Relaxed crystal structures

Ti6P2N (C2/m), relaxed in r2SCAN:
{"group": "C2/m", "cell": {"a": 9.879, "b": 3.253, "c": 7.742, "beta": 90.43}, "sites": [["Ti", "4i", 0.0564, 0, 0.744], ["Ti", "4i", 0.3604, 0, 0.5518], ["Ti", "4i", 0.3662, 0, 0.9536], ["P", "4i", 0.248, 0, 0.2513], ["N", "2a", 0, 0, 0]]}

Ti6Nb2N (P-3m1), relaxed in r2SCAN:
{"group": "P-3m1", "cell": {"a": 5.895, "c": 4.81}, "sites": [["N", "1a", 0, 0, 0], ["Ti", "6i", 0.1651, 0.8349, 0.2427], ["Nb", "2d", "1/3", "2/3", 0.7164]]}

Ti6N (C2/m), relaxed in r2SCAN:
{"group": "C2/m", "cell": {"a": 5.131, "b": 8.701, "c": 5.16, "beta": 110.63}, "sites": [["N", "2a", 0, 0, 0], ["Ti", "4i", 0.7583, 0, 0.2444], ["Ti", "8j", 0.7536, 0.3365, 0.2644]]}

Ti6Sn2N (P-3m1), relaxed in PBEsol:
{"group": "P-3m1", "cell": {"a": 5.873, "c": 4.736}, "sites": [["N", "1a", 0, 0, 0], ["Ti", "6i", 0.1625, 0.8375, 0.2578], ["Sn", "2d", "1/3", "2/3", 0.7575]]}

Ti6Sb2N (P-3m1), relaxed in r2SCAN:
{"group": "P-3m1", "cell": {"a": 5.873, "c": 4.813}, "sites": [["N", "1a", 0, 0, 0], ["Ti", "6i", 0.1623, 0.8377, 0.2596], ["Sb", "2d", "1/3", "2/3", 0.7523]]}

Ti6In2N (P-3m1), relaxed in r2SCAN:
{"group": "P-3m1", "cell": {"a": 5.939, "c": 4.812}, "sites": [["N", "1a", 0, 0, 0], ["Ti", "6i", 0.1629, 0.8371, 0.2562], ["In", "2d", "1/3", "2/3", 0.7544]]}

Ti6Bi2N (P-3m1), relaxed in r2SCAN:
{"group": "P-3m1", "cell": {"a": 5.972, "c": 4.88}, "sites": [["N", "1a", 0, 0, 0], ["Ti", "6i", 0.1589, 0.8411, 0.2612], ["Bi", "2d", "1/3", "2/3", 0.758]]}

Ti8NbN (Cmcm), relaxed in r2SCAN:
{"group": "Cmcm", "cell": {"a": 8.724, "b": 5.198, "c": 14.164}, "sites": [["N", "4a", 0, 0, 0], ["Ti", "8f", 0, 0.3277, 0.0834], ["Ti", "16h", 0.3333, 0.349, 0.0868], ["Nb", "4c", 0, 0.6318, 0.25], ["Ti", "8g", 0.3359, 0.657, 0.25]]}

Ti6Sb2N (P-3m1), relaxed in PBEsol:
{"group": "P-3m1", "cell": {"a": 5.839, "c": 4.745}, "sites": [["N", "1a", 0, 0, 0], ["Ti", "6i", 0.1625, 0.8375, 0.258], ["Sb", "2d", "1/3", "2/3", 0.752]]}
